Relaxed structures from a DFT study of interstitial H in amorphous In-Ga-Zn oxide (In:Ga:Zn = 3:1:2)

They can include metastable forms and reference structures, such as a clean host or a free molecule. Learned potentials proposed many of the starting structures, and made any amorphous part.

A periodic cell (Ga12HIn36O96Zn24, charge -1), relaxed in HSE06:
169
Lattice="12.9333 0 0 0 12.9333 0 0 0 12.9333" pbc="T T T"
O 4.848 8.484 0.049
O 4.008 11.501 0.097
Ga 0.78 4.468 0.181
O 7.231 6.728 0.245
O 8.057 4.127 0.364
O 7.106 10.592 0.357
O 7.425 0.897 0.624
Zn 3.342 2.599 0.696
O 10.346 12.757 0.784
In 6.165 4.802 0.867
O 4.357 5.606 0.948
H 1.51 10.345 0.914
Zn 11.185 6.584 1.016
O 10.55 3.045 1.147
O 0.056 0.437 1.218
O 12.422 5.201 1.221
In 8.952 11.305 1.185
O 1.97 6.7 1.333
O 12.125 8.352 1.272
In 1.262 8.579 1.302
Ga 0.204 11.501 1.264
O 1.931 3.775 1.436
Zn 8.491 7.712 1.391
Zn 5.862 9.319 1.435
O 9.727 9.366 1.6
O 3.187 1.187 2.1
In 3.71 12.005 2.075
In 10.943 1.248 2.18
O 9.615 6.323 2.197
O 5.673 12.641 2.181
In 9.085 4.197 2.265
Ga 7.226 1.032 2.494
In 3.066 5.457 2.59
O 1.764 11.879 2.604
O 7.136 8.443 2.677
O 12.362 10.684 2.748
O 8.738 2.157 2.832
Ga 11.231 9.222 2.805
O 6.961 4.933 2.901
O 4.746 10.19 2.87
O 8.068 12.139 2.927
In 12.615 4.265 3.048
In 1.261 1.025 3.051
O 12.575 2.259 3.209
O 1.652 8.806 3.436
O 6.029 2.039 3.511
Zn 4.11 2.063 3.571
O 4.272 6.894 3.687
O 10.674 4.43 3.763
In 6.402 6.822 3.825
In 6.222 11.403 3.844
O 3.971 4.026 3.869
O 10.656 0.323 4.015
O 1.207 5.392 4.017
O 11.715 7.751 3.974
Zn 8.398 8.991 4.115
In 3.681 8.832 4.229
O 10.09 9.95 4.224
In 10.238 6.337 4.332
In 1.053 10.78 4.28
O 2.395 1.902 4.693
Zn 9.283 2.131 4.676
In 6.304 3.72 4.694
O 8.387 7.149 4.833
In 9.199 11.955 4.761
In 0.681 7.482 4.898
O 0.564 12.762 4.867
O 3.047 10.616 5.098
O 7.556 10.421 5.162
In 2.3 3.958 5.255
O 8.065 0.656 5.355
O 5.517 8.381 5.423
O 5.372 12.404 5.452
O 8.271 3.789 5.596
O 6.177 5.636 5.63
In 11.791 0.605 5.828
O 0.163 9.671 5.827
Zn 11.188 9.963 5.792
O 2.525 7.592 5.919
O 10.669 2.291 6.035
Zn 1.874 0.628 6.113
In 4.414 6.669 6.203
Ga 4.085 11.45 6.335
O 0.567 3.846 6.442
O 10.564 11.844 6.448
O 5.656 2.693 6.488
O 10.322 5.924 6.5
In 8.093 5.766 6.583
In 6.555 0.833 6.697
O 3.53 4.839 6.655
In 6.761 9.302 6.836
O 12.819 6.892 6.854
In 12.045 4.917 7.336
O 2.926 12.463 7.272
In 9.244 2.852 7.358
O 0.25 0.905 7.475
O 3.051 2.261 7.467
Ga 4.448 3.524 7.611
Zn 10.949 7.496 7.626
O 10.847 9.378 7.624
O 4.954 10.343 7.582
Zn 1.655 7.195 7.713
O 7.634 7.564 7.684
Zn 0.266 9.934 7.724
Zn 1.137 2.62 7.775
O 8.109 1.34 8.139
O 7.777 10.67 8.141
O 4.454 7.516 8.175
O 8.402 4.518 8.337
In 9.862 11.086 8.291
O 5.421 0.17 8.387
Ga 3.68 0.814 8.479
O 11.009 3.421 8.619
O 5.297 4.728 8.745
O 1.684 8.905 8.725
O 2.344 5.9 9.013
In 3.68 9.329 8.958
Zn 0.517 12.782 9.137
O 9.967 6.891 9.25
O 12.797 11.014 9.216
Ga 4.165 6.068 9.27
In 6.114 11.348 9.276
O 12.371 5.729 9.434
Ga 8.211 7.399 9.419
Zn 9.971 4.864 9.51
O 0.959 3.304 9.6
O 2.305 0.528 9.701
Zn 6.965 4.327 9.662
O 4.204 2.5 9.751
O 9.991 12.453 9.773
Zn 12.09 2.439 9.905
Ga 1.044 5.135 10.025
In 8.395 0.873 10.092
O 5.114 9.843 10.36
Zn 2.408 2.413 10.473
O 7.448 6.059 10.499
O 7.692 8.704 10.598
O 7.106 2.596 10.741
Zn 11.318 6.871 10.717
In 0.816 9.758 10.715
O 2.606 10.806 10.652
O 12.484 0.754 10.784
O 7.28 12.141 10.849
O 4.504 6.6 10.966
O 12.152 8.556 10.975
Ga 5.323 2.268 11.197
O 10.183 4.716 11.401
Zn 7.988 10.381 11.395
O 4.992 0.479 11.453
O 9.787 1.792 11.512
In 3.065 12.643 11.492
In 6.186 7.657 11.598
O 1.665 5.293 11.739
In 10.973 12.458 11.674
Zn 3.743 9.774 12.013
O 12.627 3.192 12.121
Zn 8.694 5.806 12.136
O 9.724 10.734 12.075
O 2.318 1.558 12.234
O 2.091 8.557 12.153
Ga 10.767 3.256 12.31
O 10.173 7.24 12.391
Zn 0.402 1.383 12.502
O 12.482 11.023 12.471
Zn 8.122 2.357 12.57
In 3.172 6.739 12.551
In 11.039 9.225 12.573
O 5.054 3.113 12.816
In 6.074 12.391 12.882

A periodic cell (Ga12HIn36O96Zn24, charge +1), relaxed in r2SCAN:
169
Lattice="12.9333 0 0 0 12.9333 0 0 0 12.9333" pbc="T T T"
O 4.846 8.469 0.055
O 7.234 6.747 0.24
O 8.04 4.13 0.347
Ga 0.845 4.415 0.342
O 7.139 10.589 0.303
O 7.535 0.823 0.58
Zn 3.433 2.534 0.638
In 6.145 4.834 0.848
O 10.567 12.701 0.827
O 4.286 5.52 1.022
Zn 11.279 6.632 1.068
In 8.972 11.375 1.139
O 0.18 0.555 1.24
O 10.615 3.197 1.154
O 12.365 5.087 1.317
O 12.184 8.407 1.296
Ga 0.013 11.64 1.253
H 11.737 4.313 1.427
O 1.856 6.61 1.365
Zn 8.51 7.746 1.365
In 1.331 8.645 1.402
Zn 5.926 9.321 1.385
O 1.961 3.514 1.519
O 9.742 9.397 1.547
O 1.737 10.964 1.862
In 3.64 11.85 1.981
O 3.176 1.008 2.111
O 5.627 12.641 2.094
In 10.856 1.339 2.176
O 9.652 6.372 2.174
In 9.023 4.257 2.268
Ga 7.223 1.005 2.442
In 2.984 5.405 2.676
O 7.147 8.437 2.658
In 1.277 1.482 2.849
O 8.766 2.149 2.75
Ga 11.207 9.255 2.801
O 4.763 10.136 2.796
O 12.258 10.78 2.757
O 6.965 4.934 2.898
O 8.057 12.161 2.897
O 12.427 2.306 3.312
Zn 4.152 1.981 3.542
O 6.061 2.013 3.493
O 1.658 8.714 3.487
O 4.238 6.856 3.709
O 10.508 4.484 3.838
In 6.38 6.824 3.819
In 6.184 11.422 3.773
O 4.059 3.981 3.897
O 10.608 0.284 3.952
O 11.749 7.828 4.014
Zn 8.349 9.008 4.108
In 1.059 10.747 4.117
O 1.18 5.296 4.22
In 3.705 8.819 4.235
O 10.05 9.933 4.218
In 10.235 6.454 4.299
O 0.701 12.792 4.49
O 2.371 2 4.636
Zn 9.216 2.161 4.635
In 12.277 3.85 4.59
In 6.242 3.726 4.707
O 8.364 7.173 4.842
In 9.163 11.932 4.759
O 3.097 10.737 4.868
In 0.716 7.411 4.951
O 7.516 10.457 5.133
O 8.118 0.694 5.357
In 2.467 3.971 5.375
O 5.53 8.395 5.418
O 5.38 12.477 5.39
In 11.853 0.532 5.611
O 8.258 3.737 5.586
O 6.182 5.647 5.644
Zn 11.236 9.959 5.725
O 10.851 2.414 5.829
O 0.214 9.749 5.794
Zn 1.889 0.574 5.894
O 2.569 7.653 5.989
Ga 4.106 11.462 6.225
In 4.457 6.704 6.29
O 0.436 3.872 6.424
O 10.616 11.858 6.385
O 5.605 2.72 6.528
O 10.382 5.927 6.489
In 8.114 5.762 6.564
In 6.58 0.887 6.677
O 3.545 4.891 6.824
In 6.784 9.328 6.837
O 12.864 6.944 6.948
O 2.883 12.446 7.126
O 0.277 0.83 7.267
In 9.372 2.865 7.279
O 2.995 2.304 7.388
O 4.942 10.389 7.529
In 12.109 5.069 7.619
Zn 10.862 7.549 7.554
O 10.906 9.41 7.585
Zn 1.068 2.54 7.711
O 7.701 7.592 7.669
Zn 0.24 9.944 7.707
Ga 4.47 3.526 7.772
Zn 1.709 7.243 7.788
O 8.192 1.381 8.078
O 7.81 10.724 8.111
O 4.496 7.58 8.247
O 5.395 0.215 8.335
Ga 3.631 0.785 8.298
O 8.44 4.502 8.293
In 9.924 11.128 8.257
O 11.044 3.437 8.639
O 1.659 8.954 8.747
O 5.388 4.834 8.754
In 3.672 9.411 8.952
Zn 0.508 12.801 9.03
O 2.377 5.969 9.128
O 10.03 6.873 9.233
O 12.752 11.061 9.197
In 6.129 11.399 9.245
Ga 4.213 6.116 9.335
Ga 8.273 7.425 9.407
O 0.99 3.331 9.519
Zn 9.894 4.854 9.538
O 2.31 0.547 9.59
O 4.231 2.62 9.646
O 12.453 5.725 9.624
Zn 7.025 4.367 9.653
O 10.052 12.532 9.711
In 8.432 0.914 10.045
Zn 12.138 2.509 9.957
Ga 1.142 5.122 10.158
Zn 2.442 2.421 10.383
O 5.181 9.847 10.352
O 7.51 6.087 10.491
O 7.792 8.722 10.609
O 2.653 10.78 10.573
O 12.555 0.784 10.739
O 7.152 2.627 10.701
Zn 11.339 6.889 10.749
In 0.802 9.827 10.722
O 7.321 12.178 10.813
O 12.152 8.598 10.963
Ga 5.35 2.306 11.102
O 4.526 6.586 11.054
O 5.025 0.515 11.328
Zn 8.035 10.425 11.342
O 10.152 4.697 11.396
In 3.101 12.649 11.386
O 9.818 1.745 11.566
In 6.218 7.711 11.563
In 11.011 12.51 11.613
O 1.751 5.206 11.876
Zn 3.798 9.787 11.994
O 9.77 10.809 12.041
O 12.65 3.206 12.137
O 2.384 1.576 12.152
Zn 8.714 5.829 12.156
Ga 10.766 3.239 12.277
Zn 0.471 1.403 12.448
O 10.238 7.222 12.417
O 2.086 8.701 12.359
Zn 8.077 2.37 12.55
O 12.578 11.038 12.463
In 11.044 9.246 12.577
In 3.196 6.772 12.654
O 5.112 3.071 12.778
In 6.083 12.401 12.809
O 4.07 11.521 12.908

A periodic cell (Ga12HIn36O96Zn24, charge +1), relaxed in HSE06:
169
Lattice="12.9333 0 0 0 12.9333 0 0 0 12.9333" pbc="T T T"
O 4.887 8.485 0.035
O 7.257 6.727 0.241
Ga 0.852 4.423 0.321
O 7.154 10.618 0.32
O 8.047 4.125 0.368
O 7.487 0.865 0.589
Zn 3.415 2.514 0.628
O 10.509 12.737 0.808
In 6.161 4.821 0.859
O 4.335 5.574 0.995
Zn 11.282 6.637 1.076
O 10.611 3.186 1.161
In 8.986 11.358 1.153
O 0.176 0.526 1.253
O 12.363 5.082 1.282
O 12.197 8.408 1.31
Ga 0.052 11.614 1.26
H 11.745 4.311 1.408
O 1.884 6.606 1.366
Zn 8.523 7.729 1.379
In 1.337 8.618 1.417
Zn 5.934 9.328 1.396
O 2.005 3.577 1.48
O 9.76 9.396 1.561
O 1.762 10.969 1.89
In 3.658 11.849 1.98
O 3.147 0.995 2.14
O 5.624 12.647 2.115
In 10.844 1.333 2.183
O 9.663 6.356 2.186
In 9.033 4.25 2.279
Ga 7.219 1.019 2.447
In 3.027 5.394 2.628
O 7.155 8.418 2.658
O 8.769 2.152 2.767
Ga 11.22 9.257 2.817
O 4.778 10.146 2.814
O 12.284 10.768 2.762
In 1.25 1.375 2.914
O 6.97 4.932 2.903
O 8.058 12.165 2.891
O 12.438 2.306 3.282
Zn 4.139 1.992 3.54
O 6.056 2.029 3.496
O 1.661 8.705 3.491
O 4.251 6.858 3.69
In 6.383 6.817 3.818
In 6.191 11.439 3.781
O 4.045 3.988 3.879
O 10.517 4.489 3.854
O 10.621 0.28 3.958
O 11.751 7.819 4.019
Zn 8.354 9.003 4.111
In 1.073 10.735 4.127
O 1.146 5.289 4.212
In 3.712 8.809 4.232
O 10.057 9.938 4.223
In 10.241 6.45 4.307
O 0.697 12.781 4.515
In 12.285 3.835 4.565
O 2.349 2.014 4.651
Zn 9.203 2.149 4.654
In 6.251 3.725 4.713
In 9.165 11.933 4.745
O 8.373 7.16 4.839
In 0.721 7.379 4.931
O 3.097 10.71 4.882
O 7.515 10.452 5.122
In 2.449 3.994 5.336
O 8.107 0.672 5.362
O 5.529 8.378 5.416
O 5.384 12.472 5.394
In 11.834 0.528 5.639
O 8.254 3.737 5.602
O 6.187 5.643 5.637
Zn 11.233 9.98 5.745
O 10.837 2.399 5.838
O 0.209 9.787 5.798
Zn 1.88 0.59 5.926
O 2.569 7.623 5.96
Ga 4.109 11.46 6.221
In 4.457 6.693 6.277
O 0.414 3.879 6.409
O 10.589 11.874 6.389
O 5.606 2.713 6.522
O 10.377 5.942 6.497
In 8.114 5.77 6.562
In 6.583 0.89 6.679
O 3.551 4.874 6.78
In 6.776 9.329 6.823
O 12.862 6.95 6.93
O 2.898 12.448 7.124
O 0.268 0.842 7.274
In 9.373 2.881 7.289
O 2.992 2.297 7.405
O 4.945 10.379 7.508
In 12.1 5.082 7.591
Zn 10.857 7.567 7.567
O 10.853 9.427 7.583
Zn 1.066 2.565 7.702
O 7.686 7.595 7.665
Zn 0.302 9.98 7.696
Ga 4.458 3.517 7.752
Zn 1.712 7.253 7.77
O 8.202 1.393 8.082
O 7.791 10.721 8.096
O 4.476 7.566 8.223
In 9.881 11.136 8.241
O 5.4 0.208 8.322
Ga 3.637 0.782 8.306
O 8.443 4.518 8.288
O 11.045 3.453 8.627
O 1.697 8.963 8.739
O 5.352 4.815 8.762
In 3.695 9.405 8.935
O 2.367 5.95 9.096
Zn 0.502 12.813 9.05
O 10.013 6.899 9.246
O 12.791 11.055 9.196
In 6.136 11.408 9.233
Ga 4.194 6.115 9.322
Ga 8.251 7.434 9.406
O 0.987 3.328 9.527
Zn 9.908 4.874 9.531
O 2.323 0.525 9.596
Zn 7.015 4.368 9.632
O 12.441 5.73 9.594
O 4.231 2.595 9.651
O 10.031 12.499 9.724
In 8.433 0.909 10.041
Zn 12.134 2.524 9.973
Ga 1.128 5.128 10.135
O 5.15 9.912 10.319
Zn 2.439 2.397 10.376
O 7.504 6.085 10.487
O 7.734 8.726 10.599
O 2.632 10.783 10.62
O 12.525 0.777 10.749
O 7.141 2.623 10.692
Zn 11.344 6.915 10.736
In 0.809 9.835 10.718
O 7.324 12.179 10.802
O 4.502 6.63 11.028
O 12.196 8.595 11.005
Ga 5.347 2.303 11.109
O 5.03 0.517 11.35
O 10.153 4.688 11.393
Zn 8.031 10.419 11.361
In 3.121 12.64 11.388
O 9.804 1.759 11.55
In 6.229 7.661 11.585
In 10.993 12.497 11.621
O 1.72 5.246 11.853
Zn 3.811 9.794 11.997
O 2.373 1.546 12.15
O 12.639 3.195 12.137
O 9.779 10.783 12.053
Zn 8.729 5.822 12.153
Ga 10.757 3.238 12.288
O 10.252 7.232 12.42
O 2.109 8.696 12.398
Zn 0.461 1.391 12.46
Zn 8.07 2.378 12.533
O 12.565 11.037 12.484
In 3.194 6.781 12.64
In 11.065 9.245 12.593
O 5.098 3.085 12.774
In 6.092 12.411 12.82
O 4.09 11.531 12.92

A periodic cell (Ga12HIn36O96Zn24, charge +1), relaxed in r2SCAN:
169
Lattice="12.9333 0 0 0 12.9333 0 0 0 12.9333" pbc="T T T"
O 4.078 11.513 0
O 4.848 8.482 0.093
Ga 0.737 4.403 0.195
O 7.243 6.725 0.288
O 8.046 4.119 0.392
O 7.135 10.604 0.352
O 7.563 0.807 0.639
Zn 3.37 2.471 0.707
In 6.146 4.804 0.907
O 10.623 12.631 0.89
O 4.321 5.626 0.999
Zn 11.261 6.616 1.037
O 10.586 3.104 1.196
In 8.976 11.363 1.185
O 0.179 0.538 1.287
O 12.472 5.212 1.293
O 12.188 8.425 1.288
Ga 12.864 11.638 1.262
O 1.895 3.615 1.441
O 1.975 6.775 1.395
Zn 8.526 7.731 1.384
In 1.328 8.738 1.394
Zn 5.942 9.348 1.418
O 9.739 9.383 1.569
O 1.716 10.988 1.87
In 3.638 11.845 2.005
O 5.617 12.658 2.133
O 3.123 1.001 2.159
In 10.856 1.304 2.239
O 9.665 6.369 2.215
H 4.476 7.086 2.234
In 9.059 4.239 2.292
Ga 7.225 1.015 2.502
In 2.9 5.287 2.531
O 7.179 8.454 2.681
O 8.751 2.144 2.841
Ga 11.205 9.223 2.81
O 4.768 10.147 2.835
O 12.26 10.752 2.783
O 6.976 4.933 2.938
O 8.062 12.153 2.94
In 1.229 1.267 3.022
In 12.507 4.31 3.153
O 4.406 7.055 3.212
O 12.455 2.302 3.374
O 6.016 2.049 3.486
O 1.669 8.739 3.499
Zn 4.12 1.992 3.595
In 6.186 11.439 3.807
O 3.967 4.044 3.871
O 10.57 4.438 3.853
In 6.497 6.83 3.872
O 10.666 0.25 4.003
O 1.211 5.369 4.038
O 11.734 7.769 3.983
Zn 8.389 9.032 4.107
In 1.039 10.736 4.144
O 10.071 9.942 4.24
In 3.698 8.817 4.274
In 10.227 6.395 4.371
O 0.683 12.762 4.591
O 2.429 1.945 4.697
Zn 9.24 2.2 4.71
In 6.259 3.708 4.738
In 9.173 11.957 4.807
O 8.386 7.203 4.913
In 0.698 7.467 4.939
O 3.075 10.73 4.883
O 7.495 10.432 5.158
In 2.346 3.985 5.338
O 8.05 0.689 5.351
O 5.483 8.284 5.401
O 5.337 12.472 5.419
O 8.24 3.776 5.638
O 6.161 5.639 5.629
In 11.828 0.613 5.719
O 0.212 9.691 5.802
Zn 11.229 9.964 5.763
O 2.653 7.532 5.863
Zn 1.883 0.581 5.998
O 10.668 2.284 6.027
Ga 4.085 11.429 6.244
O 0.561 3.802 6.437
O 10.612 11.838 6.433
O 10.343 5.938 6.531
In 4.506 6.631 6.461
O 5.618 2.708 6.551
In 8.101 5.74 6.631
In 6.536 0.851 6.709
O 3.533 4.811 6.789
In 6.771 9.287 6.824
O 12.88 6.871 6.872
O 2.829 12.332 7.187
O 0.305 0.834 7.337
In 9.269 2.817 7.403
In 12.059 4.896 7.359
O 3.058 2.21 7.495
O 4.943 10.331 7.509
Zn 10.967 7.496 7.64
O 10.948 9.376 7.621
Zn 1.686 7.199 7.749
O 7.591 7.544 7.711
Zn 0.208 9.927 7.73
Zn 1.132 2.566 7.763
Ga 4.46 3.495 7.794
O 7.819 10.661 8.127
O 8.065 1.337 8.162
Ga 3.599 0.655 8.335
O 4.454 7.577 8.321
In 9.934 11.089 8.298
O 5.363 0.151 8.388
O 8.442 4.508 8.375
O 11.031 3.398 8.654
O 5.409 4.89 8.667
O 1.643 8.918 8.704
In 3.634 9.428 8.964
O 2.363 5.939 9.089
Zn 0.502 12.801 9.082
O 12.743 11.057 9.217
O 9.979 6.904 9.261
In 6.152 11.334 9.257
Ga 4.187 6.073 9.377
Ga 8.223 7.418 9.44
Zn 10.006 4.874 9.535
O 12.37 5.722 9.464
O 0.978 3.305 9.583
O 2.315 0.551 9.656
Zn 6.992 4.369 9.685
O 10.003 12.511 9.742
O 4.235 2.822 9.798
Zn 12.119 2.48 9.962
In 8.38 0.89 10.117
Ga 1.052 5.132 10.057
Zn 2.464 2.439 10.426
O 5.15 9.834 10.36
O 7.46 6.086 10.537
O 7.739 8.718 10.64
O 2.647 10.8 10.553
Zn 11.344 6.892 10.72
In 0.796 9.838 10.739
O 12.538 0.759 10.771
O 7.133 2.651 10.781
O 7.274 12.149 10.861
O 12.15 8.592 10.955
O 4.508 6.55 11.083
Ga 5.33 2.371 11.215
O 5.007 0.577 11.415
O 10.143 4.674 11.422
Zn 8.01 10.402 11.402
In 3.105 12.652 11.433
O 9.804 1.707 11.605
In 6.204 7.667 11.624
In 10.982 12.504 11.631
O 1.628 5.307 11.799
Zn 3.815 9.794 11.99
O 12.606 3.164 12.115
O 9.752 10.8 12.071
O 2.352 1.567 12.197
Zn 8.705 5.805 12.166
Ga 10.738 3.229 12.338
O 2.074 8.754 12.322
O 10.227 7.218 12.406
Zn 0.447 1.369 12.485
O 12.568 11.024 12.464
Zn 8.094 2.357 12.607
In 3.118 6.798 12.593
In 11.038 9.235 12.576
In 6.085 12.423 12.849
O 5.082 3.065 12.927

A periodic cell (Ga12HIn36O96Zn24, charge +1), relaxed in HSE06:
169
Lattice="12.9333 0 0 0 12.9333 0 0 0 12.9333" pbc="T T T"
O 4.098 11.526 0.009
O 4.884 8.499 0.073
Ga 0.731 4.406 0.176
O 7.252 6.714 0.288
O 8.036 4.124 0.408
O 7.149 10.63 0.365
O 7.502 0.863 0.646
Zn 3.355 2.447 0.69
In 6.146 4.803 0.921
O 10.538 12.687 0.854
O 4.35 5.679 1.024
Zn 11.264 6.619 1.044
O 10.554 3.09 1.189
In 8.987 11.345 1.194
O 0.181 0.5 1.289
O 12.465 5.198 1.279
O 12.201 8.425 1.3
Ga 0.013 11.602 1.267
O 1.908 3.632 1.399
O 1.982 6.755 1.393
Zn 8.538 7.718 1.393
In 1.335 8.707 1.409
Zn 5.947 9.349 1.431
O 9.759 9.386 1.581
O 1.757 10.969 1.885
In 3.66 11.85 2.004
O 3.107 0.993 2.176
In 10.836 1.298 2.235
O 9.671 6.354 2.219
H 4.488 6.997 2.241
O 5.618 12.666 2.156
In 9.058 4.232 2.296
Ga 7.211 1.032 2.505
In 2.886 5.266 2.51
O 7.191 8.439 2.682
Ga 11.221 9.229 2.82
O 12.294 10.743 2.781
O 8.743 2.149 2.858
O 6.978 4.931 2.946
O 4.784 10.163 2.852
O 8.063 12.155 2.931
In 1.212 1.237 3.034
In 12.498 4.306 3.133
O 4.432 7.058 3.22
O 12.457 2.304 3.307
O 6.006 2.066 3.501
O 1.676 8.73 3.503
Zn 4.1 2.014 3.599
O 10.578 4.448 3.844
In 6.197 11.454 3.817
O 3.928 4.05 3.855
In 6.504 6.826 3.874
O 10.669 0.254 4.004
O 1.187 5.359 4.024
O 11.736 7.766 3.99
Zn 8.397 9.027 4.112
O 10.08 9.949 4.242
In 1.055 10.726 4.157
In 3.711 8.808 4.263
In 10.236 6.391 4.367
O 0.676 12.749 4.598
O 2.392 1.962 4.696
Zn 9.225 2.173 4.727
In 6.284 3.706 4.752
In 9.174 11.956 4.787
O 8.399 7.186 4.904
In 0.701 7.46 4.935
O 3.078 10.7 4.897
O 7.497 10.424 5.151
In 2.325 3.999 5.325
O 8.037 0.659 5.355
O 5.483 8.273 5.404
O 5.348 12.46 5.427
O 6.173 5.636 5.629
In 11.812 0.593 5.736
O 8.246 3.776 5.653
O 2.655 7.514 5.843
O 0.21 9.705 5.803
Zn 11.23 9.979 5.773
Zn 1.87 0.59 6.001
O 10.651 2.248 6.043
Ga 4.089 11.425 6.24
In 4.505 6.622 6.443
O 10.588 11.844 6.431
O 5.622 2.702 6.549
O 0.567 3.842 6.461
O 10.352 5.949 6.53
In 8.111 5.749 6.626
In 6.542 0.855 6.713
O 3.547 4.803 6.753
In 6.762 9.289 6.815
O 12.884 6.893 6.868
O 2.846 12.35 7.169
O 0.296 0.841 7.336
In 9.279 2.833 7.412
In 12.068 4.931 7.371
O 3.054 2.214 7.499
O 4.942 10.323 7.495
Zn 10.949 7.516 7.64
O 10.925 9.397 7.626
Zn 1.702 7.206 7.739
O 7.598 7.555 7.702
Zn 0.235 9.929 7.733
Zn 1.126 2.577 7.761
Ga 4.454 3.493 7.778
O 7.802 10.66 8.115
O 8.078 1.354 8.163
Ga 3.607 0.662 8.328
O 4.438 7.563 8.3
In 9.894 11.097 8.279
O 5.367 0.144 8.374
O 8.444 4.523 8.365
O 11.034 3.421 8.645
O 5.381 4.873 8.683
O 1.675 8.922 8.703
In 3.651 9.422 8.952
O 2.361 5.92 9.07
Zn 0.501 12.805 9.092
O 12.785 11.047 9.225
In 6.157 11.343 9.248
O 9.97 6.924 9.269
Ga 4.176 6.076 9.372
Ga 8.209 7.428 9.438
Zn 10.005 4.89 9.534
O 12.373 5.731 9.46
O 0.974 3.303 9.593
O 2.332 0.53 9.651
Zn 6.99 4.371 9.67
O 4.233 2.79 9.794
O 9.981 12.477 9.752
Zn 12.112 2.492 9.973
Ga 1.052 5.133 10.049
In 8.378 0.887 10.111
O 5.126 9.887 10.328
Zn 2.461 2.415 10.417
O 7.46 6.089 10.531
O 7.692 8.723 10.63
O 2.636 10.797 10.596
Zn 11.345 6.919 10.714
In 0.806 9.843 10.748
O 12.507 0.75 10.775
O 7.12 2.649 10.77
O 7.275 12.152 10.85
O 12.189 8.59 10.995
O 4.49 6.581 11.072
Ga 5.325 2.374 11.217
O 5.012 0.584 11.441
O 10.144 4.674 11.421
Zn 8.011 10.399 11.416
In 3.13 12.644 11.426
O 9.785 1.726 11.577
In 6.213 7.633 11.639
In 10.963 12.493 11.639
O 1.615 5.323 11.79
Zn 3.825 9.801 11.998
O 12.592 3.154 12.121
O 9.764 10.773 12.078
O 2.34 1.531 12.188
Zn 8.71 5.802 12.167
Ga 10.726 3.228 12.34
O 10.236 7.231 12.413
O 2.092 8.745 12.359
Zn 0.435 1.353 12.487
O 12.562 11.021 12.486
Zn 8.085 2.373 12.589
In 3.123 6.801 12.598
In 11.059 9.235 12.592
O 5.054 3.104 12.91
In 6.095 12.432 12.86
